Relaxed structures from a DFT study of one Sn atom on free-standing graphene with a four-atom hole (one C and its three neighbours) whose 6 rim atoms each carry one H

They can include metastable forms and reference structures, such as a clean host or a free molecule. Learned potentials proposed many of the starting structures, and made any amorphous part.

A slab (C68H6Sn), relaxed in r2SCAN+rVV10:
75
Lattice="14.7285 0 0 -7.3642 12.7552 0 0 0 14" pbc="T T F"
H -6.297 11.21 5.669
H -5.497 12.616 5.687
H 6.098 11.526 6.423
C 2.531 0.122 6.492
H 0.43 1.711 6.456
C 8.527 10.501 6.472
C -4.911 9.862 6.682
C 6.094 10.494 6.744
C -3.634 12.078 6.693
C 2.513 1.534 6.791
C 1.321 2.23 6.779
C 7.293 9.809 6.76
C -3.675 10.626 6.759
C 4.928 0.01 7.011
C 9.82 8.481 6.998
C -2.45 9.918 7.011
C 3.716 2.172 7.137
C 8.582 7.772 7.134
C 7.34 8.449 7.108
C -2.456 8.503 7.141
C -1.228 10.63 7.139
C 4.924 1.436 7.153
C 1.233 3.563 7.205
C -3.682 7.788 7.151
C 4.896 9.904 7.171
C -1.222 12.049 7.153
C 7.362 0.004 7.297
C 6.135 2.132 7.319
C 3.69 3.568 7.328
C 9.813 5.671 7.35
C 8.585 6.376 7.308
C 11.042 6.378 7.301
C -1.23 7.794 7.293
C 6.118 7.775 7.301
C -0.006 8.507 7.322
C 4.896 8.491 7.326
C 0 9.923 7.285
C 7.359 1.421 7.351
C 8.574 2.133 7.443
C 8.58 3.55 7.447
C 6.132 3.55 7.41
C -0.004 4.244 7.437
C 2.458 4.269 7.355
C 4.912 4.264 7.43
C 7.356 4.257 7.435
C 9.803 4.263 7.446
C -2.461 5.669 7.392
C -0.006 5.658 7.431
C 7.355 5.67 7.401
C -1.234 6.38 7.392
C 1.221 6.381 7.422
C 6.128 6.369 7.416
C 1.222 7.798 7.394
C 3.672 7.795 7.443
C 2.449 8.507 7.407
C 2.462 9.932 7.408
C 1.223 10.634 7.375
C 3.688 10.636 7.406
C 1.225 12.052 7.377
C 9.805 0.009 7.498
C 9.798 1.425 7.524
C 11.028 3.558 7.532
C 12.258 4.26 7.516
C 2.449 5.679 7.459
C 4.904 5.673 7.474
C 3.676 6.382 7.485
C 11.005 2.149 7.625
C -1.243 3.533 7.639
C 3.685 12.065 7.614
C 12.18 0.049 7.949
C 12.213 1.451 7.885
C 13.408 2.181 7.967
H -0.423 1.642 8.236
H 5.732 12.296 8.212
Sn -5.628 11.738 8.331

A slab (C68H6Sn), relaxed in r2SCAN+rVV10:
75
Lattice="14.7285 0 0 -7.3642 12.7552 0 0 0 14" pbc="T T F"
H -6.185 11.451 5.114
C 8.567 10.461 5.542
H 6.11 11.563 5.492
C 7.331 9.822 5.763
C 6.107 10.518 5.771
C -4.944 9.88 5.916
C 7.34 8.445 6.093
C 9.798 8.472 6.141
C -3.707 10.618 6.092
C 8.571 7.761 6.175
C -2.477 9.909 6.197
C 4.91 9.913 6.175
C 7.348 1.407 6.333
C 6.126 2.117 6.346
C 7.34 5.653 6.345
C 8.568 6.354 6.31
C -3.702 7.778 6.294
C 6.112 7.768 6.252
C -2.472 8.487 6.288
C 4.893 8.487 6.294
C -1.243 10.615 6.273
C -3.689 12.023 6.299
C -1.236 12.031 6.259
C -2.462 12.736 6.292
C -0.012 12.745 6.305
C 4.912 1.406 6.362
C 8.561 2.12 6.41
C 6.115 3.533 6.382
C 8.563 3.536 6.414
C 4.891 4.248 6.443
C 7.339 4.24 6.374
C 4.889 5.663 6.443
C 9.793 5.658 6.403
C 6.112 6.359 6.353
C 11.024 6.366 6.423
C -1.247 7.781 6.436
C 3.669 7.788 6.431
C -0.016 8.493 6.432
C 2.441 8.498 6.434
C -0.011 9.91 6.363
C 2.458 9.923 6.416
C 1.216 10.622 6.397
C 3.688 10.636 6.42
C 1.215 12.041 6.373
C 9.793 0 6.51
C 9.777 1.414 6.536
C 3.712 2.139 6.472
C 3.672 3.549 6.517
C 9.784 4.25 6.479
C 3.664 6.373 6.498
C 1.212 7.788 6.493
C 2.503 0.02 6.598
C 2.499 1.43 6.552
H 0.398 1.561 6.553
C -2.482 5.662 6.577
C 2.435 5.667 6.604
C -1.25 6.369 6.594
C 1.205 6.368 6.611
H -5.822 12.297 6.627
C 10.968 2.142 6.735
C 10.999 3.549 6.654
C 2.433 4.252 6.652
C 12.228 4.254 6.742
C -0.023 5.652 6.718
C 3.667 12.057 6.667
C 1.287 2.113 6.812
C 1.212 3.544 6.817
C -0.026 4.238 6.909
C -1.298 3.542 7.047
C 12.134 0.04 7.115
C 12.134 1.448 7.126
C 13.288 2.199 7.415
H 5.667 12.28 7.436
H -0.647 1.671 7.912
Sn 2.004 0.968 8.886

A slab (C68H6Sn), relaxed in r2SCAN+rVV10:
75
Lattice="14.7285 0 0 -7.3642 12.7552 0 0 0 14" pbc="T T F"
H -6.157 11.432 5.181
C 8.608 10.446 5.614
H 6.08 11.556 5.613
C 7.403 9.849 5.965
C -4.883 9.87 5.959
C -3.664 10.614 6.14
C 6.184 10.614 6.148
C -4.87 8.471 6.226
C 8.632 7.77 6.322
C 7.405 8.473 6.305
C -2.439 9.914 6.28
C -3.661 12.051 6.303
C 4.949 0.003 6.355
H 0.439 1.574 6.412
C -3.645 7.777 6.382
C -2.421 8.489 6.368
C -1.202 10.622 6.372
C -1.195 12.045 6.367
C 2.55 0.045 6.503
C 4.962 1.42 6.471
C 7.4 1.416 6.531
C 3.758 2.149 6.55
C 6.185 2.129 6.52
C 7.401 5.668 6.543
C -3.648 6.368 6.536
C 8.629 6.363 6.478
C -1.2 7.784 6.515
C 6.176 7.795 6.503
C 0.029 8.496 6.531
C 0.021 9.913 6.477
C 4.957 9.942 6.542
C 0.031 12.754 6.465
C 2.539 1.442 6.551
C 1.333 2.145 6.593
C 6.175 3.548 6.574
C 8.623 3.545 6.63
C 3.73 3.558 6.633
C 4.956 4.266 6.617
C 7.401 4.255 6.579
C 4.949 5.679 6.645
C 9.852 5.661 6.554
C 6.175 6.385 6.571
C 1.257 7.789 6.615
C 2.487 8.509 6.625
C 4.949 8.518 6.593
C 2.484 9.928 6.622
C 1.253 10.627 6.551
C 1.25 12.042 6.551
C 8.623 2.125 6.655
C 2.498 4.254 6.732
C 9.845 4.25 6.665
C -2.427 5.665 6.677
C 2.492 5.672 6.73
C -1.2 6.369 6.664
C 1.258 6.37 6.697
C 3.721 6.386 6.69
C 3.72 7.806 6.668
C 3.715 10.659 6.737
H -5.757 12.314 6.685
C 9.827 1.424 6.829
C 1.266 3.524 6.769
C 11.063 3.546 6.836
C 0.025 5.647 6.759
C 2.464 12.745 6.782
C 0.016 4.233 6.905
C -2.438 4.257 6.872
C 11.039 2.14 6.986
C 3.653 12.047 7.008
C -1.232 3.552 7.109
C 12.219 1.466 7.41
C 13.377 2.195 7.532
C 12.065 0.024 7.814
H -0.495 1.716 7.982
Sn 6.35 11.367 8.349
H 11.6 0.059 8.819

A slab (C68H6Sn), relaxed in r2SCAN+rVV10:
75
Lattice="14.7285 0 0 -7.3642 12.7552 0 0 0 14" pbc="T T F"
H 1.959 2.627 5.147
Sn -0.38 1.451 5.191
C 1.458 2.286 6.074
H -5.764 12.263 6.585
C 2.513 1.423 6.724
C 1.243 3.599 6.819
C 2.492 0.056 6.867
C -0.002 4.252 7.026
C 3.694 2.134 7.083
C -1.25 3.544 7.097
C 3.679 3.548 7.138
C 2.433 4.272 7.115
C 13.466 2.084 7.16
C 12.263 4.242 7.215
C 4.886 1.412 7.312
C 11.015 3.53 7.342
C 4.885 4.242 7.336
C -2.477 5.666 7.288
C -0.02 5.67 7.256
C -1.251 6.375 7.339
C -3.731 12.055 7.299
H 5.748 12.264 7.269
C 12.181 0.025 7.447
C 12.201 1.395 7.369
C 6.111 2.116 7.421
C 10.993 2.121 7.431
C 6.112 3.529 7.403
C 9.797 4.235 7.396
C 2.427 5.672 7.368
C 9.793 5.653 7.409
C 1.202 6.378 7.388
C 11.022 6.368 7.385
C -2.492 12.75 7.384
C 7.33 1.405 7.523
C 9.779 1.402 7.54
C 8.555 2.112 7.509
C 8.565 3.524 7.453
C 7.339 4.232 7.453
C 7.338 5.644 7.503
C 4.882 5.655 7.466
C 8.57 6.348 7.508
C 3.655 6.368 7.505
C -3.717 7.785 7.485
C -1.263 7.796 7.474
C -2.491 8.502 7.519
C -3.742 10.647 7.549
C -1.269 12.043 7.538
C 6.107 6.345 7.566
C 1.198 7.795 7.55
C 8.567 7.759 7.645
C -0.032 8.502 7.552
C 9.784 8.479 7.621
C -2.51 9.931 7.551
C -0.035 9.918 7.608
C -1.269 10.629 7.559
C -0.038 12.747 7.592
C 3.653 7.776 7.664
C 6.106 7.75 7.744
C 2.424 8.491 7.689
C 1.196 10.621 7.688
C 1.188 12.037 7.676
C 3.653 12.033 7.694
C 2.417 12.742 7.657
H -0.449 1.687 7.774
C 7.34 8.432 7.834
C 4.884 8.465 7.811
C -4.966 9.903 7.782
C 2.436 9.915 7.774
C 3.663 10.616 7.883
C 4.897 9.873 8.059
C 7.347 9.8 8.201
C 8.576 10.495 8.208
C 6.118 10.444 8.431
H -6.155 11.532 8.515
H 6.148 11.436 8.853

A slab (C68H6Sn), relaxed in r2SCAN+rVV10:
75
Lattice="14.7285 0 0 -7.3642 12.7552 0 0 0 14" pbc="T T F"
Sn 0.6 2.017 5.464
H 5.706 12.357 5.821
C 12.154 0.078 6.128
C 12.187 1.429 6.386
C 3.648 12.049 6.407
C 9.781 1.413 6.589
C 10.992 2.136 6.588
C 3.681 10.634 6.628
C 2.422 12.749 6.563
C 8.57 2.121 6.713
C 13.454 2.071 6.745
C 2.46 9.921 6.737
C 1.211 12.035 6.73
C 7.358 1.407 6.816
C 8.584 3.533 6.773
C 11.027 3.536 6.777
C 7.363 4.24 6.824
C 9.815 4.241 6.82
C 3.68 7.783 6.807
C 2.454 8.497 6.834
C 4.91 8.484 6.805
C 4.921 9.915 6.823
C 1.219 10.621 6.782
C -0.006 12.745 6.849
C 6.149 2.119 6.932
C 6.141 3.533 6.881
C 4.915 4.242 6.931
C 12.274 4.241 6.906
C 4.907 5.654 6.865
C 7.364 5.654 6.861
C 9.819 5.657 6.926
C 3.681 6.366 6.871
C 6.134 6.353 6.856
C 8.598 6.356 6.925
C 1.227 7.79 6.939
C 6.13 7.767 6.879
C -0.003 9.915 6.943
C -1.255 3.527 6.998
C -2.457 5.662 6.995
C 2.456 5.661 6.984
C -1.231 6.369 7.039
C 1.225 6.368 7.014
C 11.046 6.368 7.01
C -1.232 7.794 7.047
C 8.599 7.77 7.023
C 7.363 8.446 6.991
C -0.002 8.496 6.983
C -1.218 12.037 7.041
C 3.705 3.541 7.106
C 2.472 4.254 7.136
C -0.003 5.658 7.073
C -3.684 7.786 7.116
C -2.457 8.501 7.121
C 7.355 9.85 7.105
C 6.135 10.533 7.098
C -1.223 10.623 7.08
H -6.234 11.614 7.128
C 4.949 1.413 7.153
C -0.012 4.227 7.152
C 9.818 8.488 7.158
C -2.463 9.927 7.208
C 8.564 10.543 7.198
C -2.418 12.754 7.246
C 3.749 2.137 7.282
C -4.927 9.919 7.285
C 1.256 3.544 7.35
C -3.672 10.637 7.401
H 6.172 11.578 7.353
H 13.824 1.491 7.58
C -3.616 12.063 7.59
C 2.602 1.451 7.734
C 1.349 2.153 7.723
C 2.676 0.099 8.038
H 0.564 1.726 8.326
H -5.53 12.403 8.536
